Relaxed surfaces of MnAg11GeAs3Se16 (Cm)

Miller indices refer to the conventional cell with roughly a = 13.3 Å, b = 15.9 Å, c = 9.9 Å, beta = 132.0°. A slab's termination, or an adsorbate's site, needn't be the most stable one. Unless it was free, the lattice is the bulk crystal's, which may come from another functional.

A (001) slab (22 Ag, 6 As, 2 Ge, 2 Mn and 32 Se atoms, net moment 10 μB), relaxed in r2SCAN+rVV10 with the first 32 atoms held:
64
Lattice="10.3931 0 0 -1.7926 10.2373 0 0 0 27.3176" pbc="T T F"
Se 6.973 2.205 10.577
Se 0.969 7.249 10.577
Ag 5.215 0.015 11.187
Se 4.074 4.849 11.248
Ag -0.885 5.139 11.187
Se 8.396 9.994 11.323
As 6.857 8.162 11.393
Ge 2.569 3.058 11.483
Ag 9.097 2.232 12.032
Ag 0.629 9.345 12.032
Ag 6.562 4.292 12.109
Ag 3.096 7.204 12.109
Se 3.589 1.331 12.707
Se 0.692 3.764 12.707
Se 7.882 6.487 12.685
Se 5.03 8.883 12.685
Se 8.712 1.397 14.611
Se -0.126 8.822 14.611
Se 5.827 3.835 14.759
Se 2.772 6.401 14.759
Ag 3.887 2.16 15.25
Ag 1.458 4.201 15.25
Ag 8.292 7.259 15.267
Ag 5.72 9.42 15.267
As 7.768 3.077 15.959
Se 9.291 4.857 16.022
As 1.692 8.182 15.959
Se 3.182 9.99 16.022
Ag 8.555 10.183 16.073
Mn 4.563 5.431 16.316
Se 1.801 2.143 16.767
Se 6.176 7.351 16.753
Se 5.968 3.713 7.137
Se 2.628 6.519 7.137
Se 8.914 1.335 7.331
Se -0.222 9.01 7.331
Ag 4.252 2.215 8.302
Ag 1.448 4.57 8.302
Ag 8.407 7.488 8.301
Ag 5.925 9.573 8.301
As 7.755 3.08 8.514
As 1.696 8.17 8.514
Se 9.225 4.911 8.579
Ag 4.294 5.112 8.649
Se 3.246 9.934 8.579
Mn 0.264 0.314 8.911
Se 1.892 2.252 9.328
Se 6.093 7.252 9.356
Se 7.038 2.124 17.979
Se 0.878 7.299 17.979
Ag 5.262 0.032 18.631
Ag -0.876 5.188 18.631
Se 4.071 4.846 18.715
Se 8.331 9.916 18.666
As 2.534 3.016 18.842
Ge 6.82 8.118 18.97
Ag 9.405 2.217 19.069
Ag 6.73 4.429 19.101
Ag 3.202 7.393 19.101
Ag 0.561 9.646 19.069
Se 3.604 1.387 20.128
Se 0.744 3.789 20.128
Se 7.859 6.412 20.212
Se 4.961 8.847 20.212

A (001) slab (22 Ag, 6 As, 2 Ge, 2 Mn and 32 Se atoms, net moment 10 μB), relaxed in r2SCAN+rVV10 with the first 24 atoms held:
64
Lattice="10.3931 0 0 -1.7926 10.2373 0 0 0 29.2214" pbc="T T F"
Ag 9.097 2.232 12.032
Ag 0.629 9.345 12.032
Ag 6.562 4.292 12.109
Ag 3.096 7.204 12.109
Se 3.589 1.331 12.707
Se 0.692 3.764 12.707
Se 7.882 6.487 12.685
Se 5.03 8.883 12.685
Se 8.712 1.397 14.611
Se -0.126 8.822 14.611
Se 5.827 3.835 14.759
Se 2.772 6.401 14.759
Ag 3.887 2.16 15.25
Ag 1.458 4.201 15.25
Ag 8.292 7.259 15.267
Ag 5.72 9.42 15.267
As 7.768 3.077 15.959
Se 9.291 4.857 16.022
As 1.692 8.182 15.959
Se 3.182 9.99 16.022
Ag 8.555 10.183 16.073
Mn 4.563 5.431 16.316
Se 1.801 2.143 16.767
Se 6.176 7.351 16.753
Se 6.055 3.805 7.054
Se 8.966 1.305 7.327
Se -0.356 9.189 7.329
As 1.694 8.171 8.114
Ag 4.312 2.279 8.182
Ag 5.719 9.722 8.347
As 7.854 3.09 8.414
Ag 8.629 7.325 8.358
Se 9.421 4.831 8.526
Se 3.132 10.012 8.554
Mn 0.329 0.469 9.002
Ag 5.07 4.871 9.147
Se 1.962 2.457 9.245
Se 6.218 7.376 9.312
Ag 1.607 5.044 9.553
Se 1.049 7.433 10.332
Se 7.025 2.237 10.49
Ag 5.213 0.003 11.14
Ag 9.475 5.144 11.145
Se 4.026 4.851 11.434
As 6.869 8.179 11.419
Se 8.434 10.014 11.397
Ge 2.54 2.991 11.494
Se 7.045 2.145 17.99
Se 1.231 7.466 18.13
Ag 9.268 6.261 18.18
Ag 5.117 0.05 18.64
Se 4.302 4.722 18.684
Se 8.19 9.955 18.677
As 2.655 3.039 18.781
Ge 6.62 8.174 19.021
Ag 7.113 4.415 19.134
Ag 0.399 9.735 19.055
Ag 9.374 2.21 19.25
Se 0.605 4.215 19.467
Ag 3.169 6.784 20.047
Se 3.491 1.416 20.201
Se 4.737 8.83 20.236
Se 7.795 6.547 20.266
Se 1.233 5.548 21.248

A (021) slab (22 Ag, 6 As, 2 Ge, 2 Mn and 32 Se atoms, net moment 10 μB), relaxed in r2SCAN+rVV10 with the first 24 atoms held:
64
Lattice="10.8739 0 0 0.0154 13.3705 0 0 0 24.3845" pbc="T T F"
Se 6.134 13.364 10.063
Se 6.165 6.69 10.302
Ag 6.127 4.16 10.939
Ag 6.055 10.898 10.888
Ag 0.38 0.874 11.32
Se 2.47 6.171 11.272
Ag 0.215 7.507 11.265
Se 10.404 3.328 11.449
Se 10.405 10.038 11.413
Se 2.563 12.856 11.352
Ag 2.097 3.363 11.761
Ag 2.099 10.049 11.756
Ag 6.737 13.305 12.623
Mn 6.565 7.099 12.8
Se 9.085 6.686 13.021
Se 9.334 13.361 13.042
Se 6.252 2.805 13.131
Ag 8.449 4.157 13.102
Se 6.269 9.606 13.121
Ag 8.513 10.895 13.178
Ag 2.657 7.557 13.434
Ag 2.718 0.819 13.602
Se 2.621 3.349 14.298
Se 2.593 10.01 14.294
Se 0.148 10.069 7.346
Se 0.287 3.131 7.512
Se 3.571 6.682 7.617
Se 3.18 0.033 7.679
Ag 1.318 7.877 7.964
Ag 2.347 4.499 8.173
Ag 2.313 11.033 8.321
Mn 1.014 0.991 8.502
Se 7.59 3.815 8.673
Se 7.548 10.25 8.712
Ag 7.924 1.374 8.896
Se 10.2 6.444 8.955
Ag 8.136 7.824 9.098
Ge 9.832 4.107 9.242
As 9.75 10.71 9.203
Se 9.864 13.127 9.233
As 3.918 0.706 9.835
As 3.931 7.355 9.825
Se 3.85 3.04 9.867
Se 3.887 9.716 9.876
Se 4.891 6.378 14.539
Se 4.979 13.024 14.505
As 4.851 3.981 14.639
Ge 4.8 10.68 14.731
As 9.908 0.774 15.237
Se 9.691 3.138 15.336
As 9.692 7.533 15.259
Ag 0.55 11.163 15.322
Ag 0.767 4.706 15.361
Se 9.317 9.857 15.579
Se 1.215 0.205 15.729
Se 1.062 7.145 15.652
Ag 6.413 1.036 16.198
Ag 6.328 7.78 16.272
Ag 7.632 4.245 16.369
Ag 7.321 11.447 16.591
Se 5.301 3.333 16.833
Se 5.264 10.009 16.923
Se 8.473 6.58 17.008
Se 8.654 0.113 17.11

A (010) slab (22 Ag, 6 As, 2 Ge, 2 Mn and 32 Se atoms, net moment 8 μB), relaxed in r2SCAN+rVV10 with the first 31 atoms held:
64
Lattice="9.9722 0 0 1.0254 9.9361 0 0 0 28.8232" pbc="T T F"
Ag 1.018 0.839 11.237
As 6.263 2.009 11.237
Se 8.555 2.507 11.237
Se 4.714 3.834 11.237
Mn 6.017 6.001 11.237
Ge 1.71 6.931 11.237
Se 4.014 7.571 11.237
Se 10.292 8.826 11.237
Ag 8.776 4.53 12.824
Ag 4.254 9.525 12.917
Se 5.719 0.681 13.1
Se 1.247 5.617 13.129
Se 7.447 6.738 13.232
Se 2.066 1.862 13.423
Ag 8.866 9.123 13.501
Ag 3.389 4.246 13.666
As 0.609 1.464 15.227
Ag 6.824 1.694 15.212
Se 8.967 3.162 15.205
As 6.108 6.432 15.205
Ag 2.351 6.663 15.22
Se 4.494 8.131 15.227
Se 10.897 9.157 15.158
Se 5.398 4.189 15.274
Ag 8.888 9.214 16.766
Ag 3.367 4.155 16.931
Se 7.565 6.83 17.009
Se 1.948 1.77 17.2
Se 5.72 0.649 17.303
Se 1.246 5.649 17.332
Ag 8.728 4.557 17.515
Se 4.829 4.704 6.797
As 6.233 6.606 7.043
Se 8.595 3.068 7.104
Se 4.728 8.419 7.099
As 0.249 1.424 7.263
Se 10.34 9.248 7.378
Ag 6.101 2.847 7.921
Ag 2.401 7.73 7.942
Ag 3.459 4.104 8.919
Se 1.835 1.864 9.023
Se 7.361 6.547 9.244
Se 5.667 0.739 9.332
Se 1.363 5.684 9.26
Ag 8.576 8.904 9.28
Ag 8.878 4.413 9.398
Ag 4.133 9.543 9.483
Ag 4.31 9.431 17.581
Ag 6.293 6.112 19.129
Mn 0.37 1.159 19.207
Ge 6.199 1.936 19.239
Se 4.809 3.871 19.241
As 1.757 6.968 19.234
Se 10.153 8.837 19.169
Se 8.428 2.824 19.432
Se 3.983 7.711 19.505
Ag 2.617 3.24 20.367
Ag 8.014 8.169 20.447
Ag 3.325 0.287 20.48
Ag 8.757 5.299 20.611
Se 1.318 5.524 21.012
Se 5.818 0.51 21.075
Se 1.262 1.417 21.424
Se 6.714 6.37 21.637

A (11-1) slab (22 Ag, 6 As, 2 Ge, 2 Mn and 32 Se atoms, net moment 8.7 μB), relaxed in r2SCAN+rVV10 with the first 36 atoms held:
64
Lattice="9.9722 0 0 -4.4734 9.3811 0 0 0 31.4594" pbc="T T F"
Ag 2.364 1.677 11.452
Se 3.468 9.178 11.556
Ag 7.75 2.541 11.658
Se 6.422 6.748 11.681
Se 0.221 6.067 12.577
Ag 1.325 8.395 12.798
As 5.083 8.26 12.985
Se 3.689 3.519 13.088
Ag -2.222 5.233 13.338
Se 1.04 0.62 13.603
Ag 2.364 5.797 14.024
Se 7.529 2.816 14.213
As 5.237 2.552 14.636
Se 4.694 0.269 14.776
Se 4.373 7.131 14.924
Ag -0.007 1.932 15.628
Se -2.031 6.529 15.759
Ag 2.342 8.519 15.831
Ag -2.27 9.227 15.799
Se 1.04 4.328 15.919
Se 4.694 3.429 16.749
Ag 5.799 5.757 17.008
As -0.416 5.648 17.211
Se 8.241 0.9 17.281
Ag 2.203 2.695 17.578
Se 0.923 7.484 17.997
Ag 6.815 2.978 18.228
Se 1.963 0.236 18.346
Ge 5.158 9.278 18.889
Se 4.694 6.977 19.002
Se -1.126 4.401 19.077
Mn -0.508 8.785 19.678
Ag 6.837 5.796 19.881
Se 2.443 3.916 19.984
Se 5.396 1.486 20.109
Ag 2.251 6.66 20.086
Se 3.638 1.843 7.189
Se 6.849 0.242 7.682
Se -3.622 8.244 7.833
Ag 0.852 7.688 8.207
Ag 2.918 3.816 8.469
Ag 1.377 1.231 8.756
As 5.263 1.519 8.832
Se -0.811 5.888 8.766
Ag 4.367 8.856 9.18
Se 6.377 3.471 9.611
Ag -1.808 8.2 9.619
Se 2.898 5.867 9.854
Se 0.256 2.831 10.493
Ge 0.687 5.176 10.453
Se 4.44 0.329 10.759
Mn 4.824 4.776 11.172
Se 9.219 0.782 21.054
Ag 0.144 3.238 21.155
As 4.223 3.15 21.4
Se -1.759 7.603 21.452
Ag 2.235 9.19 21.536
Ag 1.657 0.657 21.996
Se 5.72 4.675 22.074
Se 2.025 6.933 22.65
Se 3.436 2.009 23.312
Se -0.784 4.543 23.297
As -0.276 6.866 23.264
Ag 1.505 3.572 23.567
